Relaxed structures: amorphous SiO2/HfO2 with an oxide layer of 50% Li and 50% Rb

Each slab has the added oxide between SiO2 below and HfO2 above. Learned potentials melted, quenched and relaxed it. DFT then relaxed only its middle, for up to 12 steps.

A slab (Hf24Li4O100Rb4Si24), relaxed in r2SCAN:
156
Lattice="10.5 0 0 0 10.5 0 0 0 28" pbc="T T F"
O 4.412 6.795 5.037
O 7.144 5.593 5.138
O 6.762 8.245 5.176
O 9.366 8.758 5.185
O 7.743 0.365 5.371
O 1.712 7.989 5.367
O 9.973 4.476 5.619
O 1.966 5.513 5.573
Si 6.051 6.814 5.552
Si 2.872 6.86 5.757
Si 7.913 9.271 5.765
O 7.751 3.126 5.916
Si 8.308 4.665 5.942
O 5.55 1.588 6.046
Si 0.274 8.526 6.005
Si 7.18 1.645 6.246
Si 0.908 4.649 6.479
O 0.64 10.018 6.496
O 3.124 0.401 6.597
O 1.903 3.441 7.002
Si 4.538 0.977 7.164
O 5.881 6.712 7.164
O 10.245 7.582 7.204
O 8.402 5.485 7.339
O 3.268 7.054 7.335
O 7.734 9.245 7.414
Si 1.796 0.036 7.467
O 4.245 4.676 7.539
O 7.498 1.3 7.824
O 0.429 5.288 7.911
Si 4.544 6.226 7.922
Si 3.195 3.532 8.014
Si 9.655 6.299 7.989
O 5.365 10.351 8.015
O 4.045 2.17 8.122
O 1.057 1.199 8.361
Si 6.973 10.341 8.373
O 2.264 9.379 8.512
Li 7.088 6.913 8.902
O 9.152 6.96 9.334
O 2.463 3.201 9.479
O 4.69 6.499 9.492
Si 1.497 1.867 9.828
O 7.581 10.495 9.836
O 6.238 8.453 9.956
Si 2.32 9.306 10.154
O 2.048 0.413 10.569
Si 4.938 7.697 10.606
O 0.329 2.587 10.72
O 7.461 6.013 10.706
O 1.449 8.008 10.682
O 3.803 8.825 10.663
Si 8.749 7.017 10.941
Si 7.121 9.461 11.005
O 1.176 5.13 11.067
O 8.373 8.521 11.338
Rb 7.66 2.426 11.436
Si 1.107 6.664 11.645
O 10.011 6.778 11.826
Si 0.618 3.793 11.933
O 5.441 7.025 11.993
Si 6.566 5.725 12.108
O 5.88 4.344 12.22
O 6.446 10.183 12.189
O 9.629 4.172 12.659
O 1.602 3.157 12.957
O 1.858 6.703 13.043
O 7.771 6.127 13.143
Rb 4.146 1.976 13.367
Li 5.899 9.079 13.556
Si 8.961 5.179 13.91
O 4.454 9.965 14.291
O 10.165 6.139 14.402
Si 1.274 6.431 14.635
Rb 4.635 5.94 14.744
Rb 9.853 1.412 14.75
Li 1.821 3.155 14.814
Li 2.515 9.793 14.887
O 8.159 4.388 15.026
O 2.057 1.126 15.213
O 1.968 5.073 15.193
O 1.713 7.852 15.263
O 6.174 8.436 15.475
Si 5.007 9.559 15.717
O 3.696 9.261 16.666
O 5.723 0.045 16.815
O 3.33 3.049 16.935
O 8.586 6.422 16.915
O 8.617 2.674 17.002
O 6.124 2.908 17.046
O 0.782 2.978 16.956
O 8.386 9.933 16.967
Hf 2.033 1.342 17.141
Hf 7.485 4.559 17.148
O 6.111 6.2 17.051
O 3.351 6.39 17.1
O 0.803 6.375 17.186
Hf 7.396 7.986 17.2
O 0.984 9.898 17.159
Hf 2.121 4.7 17.377
Hf 2.055 8.043 17.375
Hf 7.373 1.178 17.541
O 3.562 1.048 18.509
Hf 4.715 2.937 18.51
Hf 9.961 9.876 18.547
Hf 9.985 2.856 18.569
Hf 4.741 6.343 18.573
Hf 9.896 6.392 18.575
Hf 4.629 9.864 18.627
O 8.81 4.604 18.667
O 8.805 8.151 18.736
O 6.099 8.237 18.788
O 8.812 1.085 18.946
O 3.575 4.641 18.863
O 3.515 8.183 18.915
O 0.822 1.216 18.966
O 0.833 4.585 19.022
O 6.108 4.597 19.005
O 0.791 8.134 19.036
O 6.063 1.126 19.083
O 4.938 2.891 20.695
O 10.192 2.89 20.671
O 4.937 6.391 20.694
O 10.19 6.389 20.671
O 4.937 9.89 20.695
O 10.19 9.889 20.671
O 2.22 2.883 20.88
O 7.465 2.893 20.879
O 2.219 6.385 20.878
O 7.464 6.39 20.879
O 2.219 9.886 20.881
O 7.462 9.891 20.881
Hf 1.105 1.135 21.159
Hf 6.349 1.141 21.176
Hf 1.105 4.634 21.156
Hf 6.349 4.64 21.177
Hf 1.104 8.136 21.157
Hf 6.349 8.139 21.177
Hf 3.685 2.884 22.278
Hf 8.942 2.889 22.259
Hf 3.684 6.385 22.276
Hf 8.942 6.388 22.259
Hf 3.685 9.884 22.278
Hf 8.941 9.889 22.259
O 10.232 1.139 22.627
O 10.235 4.636 22.627
O 10.234 8.14 22.626
O 2.537 1.134 22.699
O 4.98 1.138 22.651
O 7.794 1.142 22.694
O 2.537 4.635 22.694
O 4.98 4.638 22.652
O 7.795 4.641 22.695
O 2.537 8.134 22.695
O 4.98 8.136 22.651
O 7.795 8.139 22.693

A slab (Hf24Li4O100Rb4Si24), relaxed in r2SCAN:
156
Lattice="10.5 0 0 0 10.5 0 0 0 28" pbc="T T F"
O 4.008 6.889 5.028
O 0.987 2.714 5.166
O 1.86 5.415 5.154
O 1.375 8.033 5.212
O 0.278 0.039 5.359
O 5.607 4.732 5.399
O 6.736 7.254 5.413
Si 2.464 6.873 5.625
O 9.162 8.438 5.566
O 5.872 1.86 5.749
Si 5.41 6.345 5.722
Si 0.933 4.253 5.788
O 9.908 4.815 5.893
Si 0.179 8.973 5.865
Si 1.073 1.298 6.018
O 6.916 9.828 6.012
O 2.594 0.757 6.239
Si 6.163 3.413 6.216
O 7.766 3.491 6.234
Si 7.649 8.38 6.204
Si 6.219 0.589 6.746
Si 8.824 4.387 7.034
O 2.664 7.051 7.245
O 1.383 4.031 7.317
O 5.21 6.527 7.321
O 4.829 0.07 7.442
O 0.527 1.597 7.548
O 0.377 8.959 7.464
Si 3.307 0.58 7.694
O 5.564 3.476 7.716
O 8.032 5.595 7.714
O 7.77 8.082 7.814
O 7.292 1.156 7.858
Si 3.836 6.4 8.172
O 3.392 2.081 8.316
Si 0.557 3.048 8.296
O 9.531 3.603 8.274
O 3.46 4.846 8.295
Si 4.21 3.451 8.58
O 2.446 10.055 8.656
Si 7.889 6.815 8.784
Si 1.022 9.344 8.89
Si 7.527 0.981 9.513
O 9.271 6.807 9.636
O 4.055 7.048 9.607
O 1.182 7.95 9.691
O 0.917 2.582 9.815
O 6.695 6.656 9.875
O 0.318 10.342 9.947
O 8.993 1.574 10.006
O 7.141 10.058 10.021
O 4.544 3.443 10.131
O 6.653 2.106 10.373
Si 10.496 1.334 10.544
Si 0.151 6.977 10.483
O 0.848 5.498 10.628
Si 5.278 7.014 10.706
Li 5.429 9.973 10.695
Si 5.212 2.293 11.071
Rb 8.442 4.267 11.222
O 4.299 1.023 11.282
Li 2.281 2.248 11.494
O 5.238 8.355 11.508
O 5.082 5.721 11.689
O 2.857 4.115 11.881
O 10.303 7.572 11.923
O 0.416 1.522 12.07
Si 1.519 5.051 12.08
Rb 2.628 9.336 12.104
Rb 7.843 8.703 12.271
O 5.378 3.226 12.454
Si 4.343 4.552 12.503
O 1.981 6.409 12.825
O 0.38 4.262 12.9
Hf 0.349 7.068 13.86
O 4.106 4.834 14.044
Li 6.681 3.295 14.137
O 9.013 6.441 14.052
Hf 0.108 2.742 14.362
O 8.528 3.882 14.462
O 0.186 8.904 14.528
O 2.059 2.793 14.719
O 7.991 9.713 14.72
O 10.027 0.921 14.873
Si 8.342 5.382 15.045
O 6.82 5.951 15.2
Si 9.506 9.897 15.157
O 0.982 5.819 15.376
O 5.668 3.406 15.643
Hf 3.548 3.725 15.615
Li 6.589 9.739 15.829
O 10.342 3.156 16.375
O 5.062 8.514 16.534
O 8.982 5.574 16.615
O 4.054 5.556 16.679
Hf 5.749 6.589 16.671
O 9.551 9.501 16.771
O 4.124 2.08 16.921
Hf 0.516 5.016 17.009
O 7.733 2.223 17.493
Hf 5.975 3.022 17.484
O 2.257 3.916 17.465
O 6.503 4.955 17.906
Hf 9.662 2.153 18.036
Rb 1.543 9.093 17.972
O 6.808 10.087 17.974
O 1.144 1.475 18.143
O 7.044 7.459 18.079
O 1.464 6.29 18.233
Hf 5.178 9.149 18.401
Hf 8.519 9.172 18.4
Hf 2.924 2.055 18.496
Hf 3.213 5.549 18.538
Hf 8.232 5.774 18.552
O 4.106 0.278 18.935
O 9.63 4.059 18.863
O 4.355 7.265 18.924
O 9.439 0.337 19.047
O 4.299 3.731 19.021
O 9.433 7.364 18.996
O 8.229 2.094 20.64
O 8.233 5.595 20.637
O 8.229 9.104 20.637
O 2.979 2.09 20.651
O 2.979 5.59 20.651
O 2.975 9.097 20.652
O 0.261 2.095 20.843
O 5.507 2.092 20.845
O 0.261 5.592 20.839
O 5.507 5.595 20.837
O 0.258 9.096 20.844
O 5.505 9.095 20.838
Hf 4.39 0.343 21.134
Hf 9.644 0.346 21.125
Hf 4.393 3.842 21.131
Hf 9.646 3.842 21.122
Hf 4.392 7.344 21.132
Hf 9.648 7.344 21.12
Hf 1.73 2.091 22.237
Hf 6.984 2.092 22.228
Hf 1.729 5.589 22.235
Hf 6.983 5.595 22.222
Hf 1.728 9.093 22.238
Hf 6.982 9.095 22.223
O 3.026 0.342 22.613
O 8.278 0.346 22.6
O 3.027 3.839 22.607
O 8.277 3.845 22.593
O 3.027 7.342 22.608
O 8.28 7.347 22.59
O 0.583 0.344 22.658
O 5.837 0.341 22.656
O 0.582 3.844 22.658
O 5.838 3.847 22.653
O 0.585 7.341 22.653
O 5.838 7.345 22.651

A slab (Hf24Li4O100Rb4Si24), relaxed in r2SCAN:
156
Lattice="10.5 0 0 0 10.5 0 0 0 28" pbc="T T F"
O 7.545 0.778 5.065
O 10.329 0.141 5.181
O 1.851 8.677 5.293
O 4.796 1.503 5.409
O 2.401 5.958 5.511
O 2.276 0.732 5.559
O 6.737 3.185 5.577
Si 8.825 0.057 5.794
Si 6.364 1.635 5.822
O 4.416 7.71 5.794
O 8.548 8.969 5.789
Si 2.773 7.508 5.947
Si 1.202 10.078 5.886
O 6.147 5.694 5.989
O 2.776 3.269 6.069
Si 3.366 1.736 6.176
O 0.393 4.509 6.525
Si 2.027 4.667 6.479
Si 6.69 4.343 6.69
O 9.346 6.672 6.73
Si 5.548 6.995 6.751
Si 8.456 7.984 7.054
O 8.212 4.478 7.232
O 8.913 0.657 7.326
Si 9.656 5.201 7.341
O 6.854 7.806 7.263
O 6.475 1.238 7.404
O 2.497 7.604 7.546
O 0.888 9.844 7.477
O 3.584 1.217 7.692
O 5.593 3.934 7.832
O 2.55 5.073 7.967
O 4.798 6.534 8.111
Si 7.773 1.135 8.388
O 9.142 8.653 8.359
Si 3.217 6.475 8.457
Si 0.05 9.358 8.779
O 8.033 2.643 8.871
O 10.115 5.268 8.888
Si 6.75 3.594 9.249
Si 3.421 1.022 9.268
O 10.005 0.159 9.61
O 7.302 0.288 9.662
O 2.357 10.411 9.743
O 4.787 0.393 9.821
O 0.879 8.408 9.787
O 3.011 2.446 9.931
O 7.56 4.879 9.915
O 3.248 6.539 10.043
Si 9.132 5.404 10.298
O 6.002 2.645 10.354
Rb 6.139 8.051 10.427
Si 6.097 0.98 10.542
Si 1.756 9.347 10.814
O 0.6 2.068 10.959
Si 10.236 0.724 11.118
O 8.811 6.835 11.066
Si 2.125 2.439 11.293
O 9.962 4.566 11.414
Si 2.915 6.844 11.612
O 2.855 8.499 11.603
O 0.71 10.099 11.789
O 1.411 6.299 11.898
O 6.187 0.44 12.013
O 8.922 0.994 11.963
O 2.041 3.876 11.996
O 2.865 1.341 12.238
Si 0.783 4.867 12.332
O 3.947 6.377 12.704
Si 8.777 7.397 12.688
O 7.704 8.635 12.789
Li 5.323 1.5 13.173
O 10.204 7.89 13.24
Hf 7.92 0.111 13.426
O 8.365 6.144 13.652
Si 2.599 0.951 13.827
O 0.532 4.838 13.93
Li 2.603 5.989 14.084
O 2.077 9.974 14.106
Rb 5.936 4.789 14.219
O 4.079 1.206 14.44
O 6.696 1.362 14.411
O 1.56 2.067 14.369
Rb 4.485 8.603 14.428
O 9.459 10.368 14.608
Hf 0.435 8.946 14.833
Hf 9.627 5.82 15.253
O 1.898 7.377 15.251
O 3.183 4.907 15.6
Hf 1.951 3.349 15.785
O 9.72 7.596 15.986
Hf 5.394 1.31 16.055
Li 9.992 0.977 16.307
O 8.208 4.922 16.299
O 6.875 0.006 16.595
O 5.868 3.278 16.573
O 0.676 4.889 16.588
O 0.735 9.948 16.63
O 3.415 2.394 16.84
Hf 2.409 6.384 16.84
O 4.131 10.301 16.784
Li 2.311 0.627 17.111
O 0.794 2.337 17.194
O 4.08 7.366 17.364
O 8.494 2.101 17.743
Hf 7.511 3.797 17.808
Rb 7.439 7.325 18.032
O 1.139 7.192 18.123
Hf 4.457 3.294 18.336
Hf 0.493 8.991 18.32
Hf 4.097 9.089 18.292
Hf 7.439 0.488 18.352
Hf 0.481 3.829 18.387
O 5.755 1.788 18.529
O 2.425 4.439 18.686
O 9.211 4.635 18.835
O 5.856 4.669 18.804
O 2.264 9.878 18.847
O 9.18 9.877 18.801
O 5.885 9.65 18.925
O 0.541 3.329 20.504
O 4.042 3.329 20.501
O 7.544 3.331 20.499
O 0.534 8.58 20.497
O 4.043 8.579 20.497
O 7.553 8.581 20.497
O 0.541 0.608 20.691
O 4.042 0.604 20.692
O 7.544 0.607 20.688
O 0.539 5.855 20.693
O 4.04 5.854 20.693
O 7.541 5.857 20.688
Hf 2.288 4.74 20.986
Hf 5.792 4.741 20.983
Hf 9.289 4.738 20.984
Hf 2.289 9.993 20.98
Hf 5.794 9.992 20.978
Hf 9.292 9.988 20.982
Hf 0.541 2.074 22.086
Hf 4.042 2.076 22.083
Hf 7.544 2.074 22.082
Hf 0.538 7.327 22.081
Hf 4.041 7.326 22.08
Hf 7.543 7.326 22.079
O 2.288 8.62 22.448
O 5.794 8.619 22.448
O 2.291 0.927 22.507
O 5.793 0.927 22.506
O 9.291 0.923 22.509
O 2.292 3.369 22.459
O 5.793 3.368 22.454
O 9.287 3.366 22.458
O 2.29 6.18 22.508
O 5.792 6.179 22.507
O 9.289 6.175 22.509
O 9.292 8.618 22.459

A slab (Hf24Li4O100Rb4Si24), relaxed in r2SCAN:
156
Lattice="10.5 0 0 0 10.5 0 0 0 28" pbc="T T F"
O 6.318 6.711 5.037
O 3.939 5.173 5.06
O 8.316 8.392 5.216
O 1.421 1.264 5.291
O 9.181 1.003 5.357
O 1.202 4.577 5.355
O 3.978 0.631 5.492
O 5.67 9.144 5.524
O 0.269 9.429 5.492
O 8.992 4.563 5.554
O 10.44 6.802 5.563
O 6.534 1.057 5.716
Si 5.37 5.598 5.729
Si 6.825 8.054 5.798
Si 0.126 0.5 5.875
O 6.305 4.277 5.885
Si 2.709 4.539 5.948
Si 9.786 8.22 5.922
Si 10.389 5.257 6.036
Si 5.329 0.082 6.166
Si 2.78 1.459 6.16
O 3.137 3.019 6.245
Si 7.97 1.132 6.439
Si 7.769 4.099 6.544
O 8.038 2.604 7.074
O 4.993 6.322 7.129
O 2.613 5.385 7.332
O 7.034 8.044 7.427
O 0.086 0.824 7.487
O 9.595 8.329 7.537
O 8.042 10.459 7.551
O 2.591 0.856 7.661
O 10.423 5.112 7.671
O 5.168 0.045 7.789
O 7.86 4.992 7.893
Si 8.206 8.943 8.116
Si 3.793 6.082 8.173
Si 1.27 0.757 8.588
Si 9.235 4.966 8.763
O 3.307 7.43 8.929
O 4.423 5.074 9.276
Si 5.12 0.315 9.419
O 1.246 9.85 9.392
O 1.236 1.977 9.616
O 9.297 3.613 9.62
O 8.25 8.815 9.714
O 9.163 6.162 9.855
O 6.613 0.562 9.978
O 4.298 1.629 9.998
O 4.569 9.422 10.132
O 9.231 1.264 10.412
Si 3.731 8.051 10.371
Si 5.11 5.353 10.707
O 6.689 5.64 10.737
Si 7.804 0.844 11.021
Si 1.212 9.533 10.97
Si 9.093 2.975 11.124
Si 1.305 2.006 11.219
Si 8.231 5.868 11.175
O 4.432 6.806 11.205
O 2.425 8.477 11.284
Si 8.72 8.727 11.26
O 10.333 8.858 11.447
Si 4.192 2.445 11.477
O 4.861 3.983 11.544
O 2.592 2.863 11.645
O 1.533 0.442 11.771
O 7.671 2.302 11.802
O 0.057 2.768 11.922
O 8.791 4.556 11.927
O 8.297 7.313 11.966
O 7.956 9.987 11.969
O 4.609 1.478 12.669
Li 3.301 0.155 12.928
Rb 1.718 5.652 13.378
Rb 6.482 3.159 14.21
Rb 5.755 8.671 14.192
Li 3.899 1.694 14.634
Rb 0.75 2.752 14.636
O 3.334 10.335 14.716
O 3.473 3.531 14.791
Li 4.132 5.233 14.839
O 3.444 6.96 14.785
Li 2.622 8.634 14.788
O 7.428 8.669 16.53
O 2.206 1.692 16.563
O 4.729 1.652 16.566
O 7.465 1.703 16.554
O 7.456 5.127 16.561
O 9.915 5.117 16.606
O 2.166 5.163 16.587
O 4.729 5.198 16.6
O 2.133 8.665 16.551
O 9.875 8.661 16.649
O 9.918 1.68 16.658
O 4.673 8.693 16.671
Hf 3.374 3.443 16.833
Hf 3.355 6.931 16.823
Hf 3.354 10.418 16.796
Hf 8.613 6.909 17.036
Hf 8.603 3.423 17.133
Hf 8.621 10.411 17.052
Hf 5.979 1.66 18.132
Hf 0.818 5.17 18.132
Hf 5.99 5.176 18.148
Hf 0.801 8.665 18.125
Hf 5.987 8.676 18.148
Hf 0.844 1.66 18.154
O 1.898 10.409 18.339
O 1.884 3.421 18.366
O 1.874 6.928 18.362
O 7.165 6.919 18.391
O 7.167 10.422 18.398
O 7.155 3.416 18.471
O 4.647 3.421 18.56
O 9.879 3.423 18.645
O 4.646 6.907 18.584
O 9.852 6.893 18.596
O 9.866 10.417 18.611
O 4.644 10.451 18.575
O 0.528 1.662 20.276
O 5.778 1.662 20.278
O 0.528 5.171 20.273
O 5.779 5.167 20.277
O 0.53 8.669 20.275
O 5.779 8.668 20.277
O 3.251 1.672 20.471
O 8.5 1.673 20.471
O 3.251 5.171 20.472
O 8.5 5.171 20.47
O 3.251 8.671 20.47
O 8.502 8.67 20.471
Hf 4.365 3.422 20.764
Hf 9.614 3.423 20.76
Hf 4.366 6.922 20.761
Hf 9.617 6.921 20.758
Hf 4.367 10.421 20.76
Hf 9.617 10.421 20.759
Hf 1.78 1.668 21.86
Hf 7.031 1.669 21.862
Hf 1.78 5.17 21.86
Hf 7.031 5.17 21.862
Hf 1.78 8.67 21.86
Hf 7.032 8.669 21.861
O 0.488 3.422 22.229
O 5.738 3.42 22.235
O 0.487 6.922 22.232
O 5.738 6.924 22.233
O 0.487 10.421 22.232
O 5.738 10.422 22.233
O 2.928 3.42 22.288
O 8.179 3.422 22.287
O 2.928 6.92 22.285
O 8.18 6.919 22.286
O 2.928 10.42 22.284
O 8.179 10.42 22.284

A slab (Hf24Li4O100Rb4Si24), relaxed in r2SCAN:
156
Lattice="10.5 0 0 0 10.5 0 0 0 28" pbc="T T F"
O 1.486 5.811 5.044
O 1.448 0.438 5.338
O 2.027 2.975 5.3
O 0.643 8.482 5.401
O 9.312 0.175 5.719
O 3.98 1.221 5.715
O 10.128 4.132 5.797
Si 1.259 4.335 5.758
O 6.756 0.891 5.881
Si 2.407 1.551 6.034
Si 1.515 7.2 5.953
O 5.111 9.277 5.962
Si 0.287 9.986 5.96
O 3.102 7.544 6.167
Si 5.26 0.381 6.286
Si 8.188 0.898 6.693
Si 4.492 8.036 6.845
O 8.543 2.497 7.02
O 7.865 5.227 6.974
O 5.612 6.841 7.041
Si 9.067 4.085 7.053
O 1.867 4.511 7.261
O 0.76 6.857 7.359
O 0.387 9.993 7.583
O 2.063 1.444 7.664
Si 6.961 6.324 7.839
O 5.217 0.581 7.887
O 8.077 10.421 8.038
Si 0.943 5.465 8.181
O 10.018 4.666 8.303
O 7.754 7.709 8.272
O 4.125 8.691 8.302
Si 0.948 0.635 8.585
Li 0.127 8.368 8.973
Si 7.759 9.161 8.986
Si 4.861 9.972 8.995
O 10.279 1.645 9.055
O 6.593 5.389 9.143
O 1.375 5.884 9.646
O 6.281 9.345 9.568
O 1.659 10.454 9.804
O 8.261 3.292 9.86
O 9.032 9.066 9.988
O 4.233 0.018 10.337
Si 9.359 2.161 10.336
Si 7.177 4.417 10.374
O 1.627 8.178 10.723
O 8.563 0.873 10.907
O 5.991 3.621 11.113
Si 1.063 6.676 11.056
Si 1.546 9.723 11.25
O 7.807 5.504 11.373
O 10 6.882 11.366
O 10.358 2.705 11.451
Si 9.04 9.883 11.476
Rb 5.298 7.012 11.736
O 0.119 10.018 11.889
Si 4.225 0.204 11.983
O 4.479 1.768 12.232
O 3.811 4.363 12.214
O 1.929 6.017 12.164
O 2.673 10.229 12.265
Si 5.015 3.313 12.428
Si 8.958 6.064 12.407
O 8.168 9.291 12.591
O 9.923 4.86 12.829
O 5.257 9.756 12.761
Si 10.455 3.349 12.979
Si 2.546 4.842 13.133
O 1.557 3.55 13.188
Rb 7.267 1.258 13.37
O 8.374 6.763 13.67
O 5.727 3.482 13.825
O 9.488 2.603 13.993
O 5.658 7.461 14.36
Li 8.087 8.522 14.435
Si 5.411 9.093 14.386
O 2.875 5.604 14.451
Li 7.034 6.062 14.94
O 3.906 9.14 14.882
O 6.654 9.798 15.122
Rb 1.401 10.322 15.222
Rb 0.199 6.313 15.372
Hf 3.891 7.093 15.666
O 0.772 2.901 15.763
O 7.398 1.877 15.967
Hf 5.801 3.326 16.006
Hf 9.285 2.938 16.113
O 7.556 4.491 16.075
O 4.736 5.123 16.295
O 2.119 7.791 16.268
O 4.137 2.18 16.43
O 8.746 8.711 16.611
Hf 7.686 0.019 16.963
O 9.584 1.104 16.984
Hf 2.248 2.921 17.034
O 9.714 4.647 17.203
O 4.425 7.834 17.347
O 2.2 4.831 17.588
O 2.126 1.009 17.664
O 5.997 0.246 17.896
O 5.957 3.485 17.992
Hf 7.644 4.758 18.205
Hf 2.494 8.151 18.207
Hf 4.269 1.067 18.395
Hf 4.434 4.943 18.395
O 0.737 6.933 18.412
Hf 9.619 8.227 18.405
O 0.764 9.474 18.371
Hf 0.238 0.932 18.632
O 0.794 2.894 18.625
O 6.099 6 18.621
Hf 0.455 4.928 18.706
O 3.559 2.978 18.941
Li 5.516 7.786 18.905
O 8.679 10.033 18.9
O 8.498 3.146 18.98
O 8.727 6.426 18.956
O 3.444 9.856 19.009
O 3.289 6.497 19.099
O 4.666 1.218 20.604
O 9.913 1.227 20.592
O 4.67 4.72 20.602
O 9.915 4.724 20.596
O 4.67 8.212 20.607
O 9.917 8.221 20.597
O 2.139 1.213 20.788
O 7.385 1.228 20.796
O 2.139 4.712 20.79
O 7.387 4.729 20.801
O 2.143 8.211 20.795
O 7.388 8.224 20.799
Hf 3.255 2.964 21.081
Hf 8.501 2.977 21.081
Hf 3.257 6.46 21.085
Hf 8.503 6.476 21.085
Hf 3.256 9.963 21.087
Hf 8.5 9.976 21.079
Hf 0.666 1.215 22.176
Hf 5.917 1.222 22.19
Hf 0.667 4.713 22.179
Hf 5.917 4.723 22.192
Hf 0.668 8.213 22.181
Hf 5.919 8.22 22.194
O 1.815 2.961 22.603
O 4.623 2.972 22.559
O 7.066 2.974 22.612
O 9.873 2.972 22.552
O 1.812 6.46 22.604
O 4.62 6.464 22.567
O 7.065 6.476 22.618
O 9.871 6.471 22.558
O 1.811 9.963 22.604
O 4.62 9.97 22.565
O 7.062 9.974 22.609
O 9.87 9.976 22.55

A slab (Hf24Li4O100Rb4Si24), relaxed in r2SCAN:
156
Lattice="10.5 0 0 0 10.5 0 0 0 29" pbc="T T F"
O 3.78 10.468 5.437
O 1.109 0.936 5.515
O 9.047 0.356 5.726
O 6.567 9.819 5.696
O 8.426 7.992 5.854
Si 2.573 0.771 6.196
Si 8.095 9.594 6.228
Si 10.237 1.318 6.35
O 10.096 2.97 6.361
O 6.473 6.124 6.352
Si 5.128 10.182 6.361
O 3.135 2.263 6.535
O 8.878 5.301 6.599
Si 7.968 6.648 6.71
O 5.051 3.951 6.88
O 5.435 1.147 7.043
O 4.681 8.892 7.246
Si 4.541 2.48 7.331
Si 9.962 4.317 7.323
Si 5.628 5.337 7.503
O 0.673 5.413 7.602
O 2.347 10.496 7.632
O 8.275 9.634 7.84
O 10.433 0.871 7.905
O 2.32 7.533 8.021
O 4.578 6.407 8.111
O 7.896 7.128 8.279
Si 3.906 7.888 8.26
Si 0.96 6.769 8.496
O 10.276 7.886 8.484
Si 1.273 0.52 8.736
O 6.603 4.826 8.702
O 9.624 3.639 8.77
Si 8.754 8.41 8.792
O 4.354 2.448 8.937
O 1.816 1.979 9.288
O 4.417 8.474 9.69
Si 3.083 2.685 9.929
O 0.525 5.892 9.932
O 1.051 10.075 9.979
Si 9.931 4.588 10.125
Rb 6.362 0.282 10.165
Si 6.978 5.245 10.218
O 2.65 4.195 10.289
O 8.594 8.847 10.304
O 8.585 5.446 10.46
O 6.207 6.585 10.676
O 3.595 6.52 10.932
Si 4.873 7.511 10.981
O 6.648 3.939 11.137
Li 10.066 9.757 11.092
O 3.693 1.989 11.285
O 10.221 3.555 11.359
Si 2.813 5.263 11.552
Li 0.476 6.943 11.558
O 5.073 8.419 12.24
Rb 2.7 9.931 12.2
O 3.934 4.424 12.45
O 1.588 5.801 12.376
Si 4.095 2.815 12.632
Si 6.758 3.715 12.761
Si 9.875 2.957 12.864
O 10.013 1.34 13.05
O 5.647 2.487 13.002
Rb 7.652 7.849 13.008
O 8.301 3.309 13.141
O 10.33 9.253 13.089
O 6.248 4.99 13.536
O 2.931 2.409 13.671
O 0.461 3.605 13.898
Si 10.307 0.024 14.052
Si 1.976 3.458 14.538
O 1.323 0.235 14.728
O 2.735 4.827 14.792
Hf 4.749 5.468 14.897
Rb 1.113 6.966 15.021
O 6.496 6.667 15.295
O 9.353 10.47 15.39
O 1.822 2.607 15.912
Si 1.962 0.987 16.031
O 5.042 3.976 16.05
O 3.914 6.988 16.017
Li 3.926 8.936 16.002
O 3.457 0.428 16.268
Si 7.066 6.548 16.742
O 8.223 5.505 17.303
O 7.753 7.959 17.282
Hf 9.496 0.05 17.399
O 0.976 0.757 17.354
O 0.346 5.634 17.682
O 5.856 5.942 17.713
O 10.473 8.695 17.745
O 2.866 8.863 17.741
O 8.819 1.847 17.814
O 5.307 8.911 17.792
O 5.713 1.741 17.892
Hf 4.491 3.492 17.881
Li 9.246 3.722 17.922
Hf 4.053 7.128 18.071
O 3.225 5.064 18.216
Hf 9.473 7.005 18.187
Hf 4.178 0.142 18.25
O 3.134 2.147 18.393
O 8.012 10.228 18.841
Hf 7.238 1.69 19.16
Hf 1.517 5.385 19.244
Hf 6.724 8.707 19.247
Hf 1.5 8.855 19.24
Hf 1.412 1.643 19.314
O 7.976 3.608 19.417
Hf 6.93 5.261 19.405
O 2.615 7.133 19.507
O 2.724 0.018 19.645
O 0.633 3.511 19.632
O 8.016 7.009 19.632
O 0.144 0.08 19.704
O 5.382 3.84 19.661
O 5.602 0.011 19.795
O 0.191 7.066 19.809
O 5.381 7.118 19.794
O 1.403 1.815 21.406
O 6.656 1.816 21.412
O 1.407 5.311 21.404
O 6.656 5.317 21.412
O 1.406 8.813 21.406
O 6.659 8.812 21.41
O 4.131 1.818 21.608
O 9.377 1.817 21.6
O 4.129 5.319 21.606
O 9.379 5.319 21.599
O 4.128 8.82 21.608
O 9.381 8.816 21.6
Hf 5.245 0.068 21.899
Hf 10.494 0.068 21.888
Hf 5.245 3.57 21.897
Hf 10.493 3.567 21.886
Hf 5.243 7.07 21.898
Hf 10.495 7.067 21.887
Hf 2.658 1.817 22.992
Hf 7.911 1.815 22.994
Hf 2.657 5.315 22.992
Hf 7.912 5.317 22.993
Hf 2.656 8.816 22.994
Hf 7.913 8.814 22.994
O 1.365 0.067 23.361
O 3.804 0.068 23.423
O 6.619 0.066 23.369
O 9.06 0.066 23.415
O 1.364 3.568 23.36
O 3.805 3.568 23.42
O 6.617 3.57 23.369
O 9.058 3.567 23.412
O 1.363 7.067 23.361
O 3.803 7.068 23.421
O 6.617 7.072 23.368
O 9.06 7.066 23.417
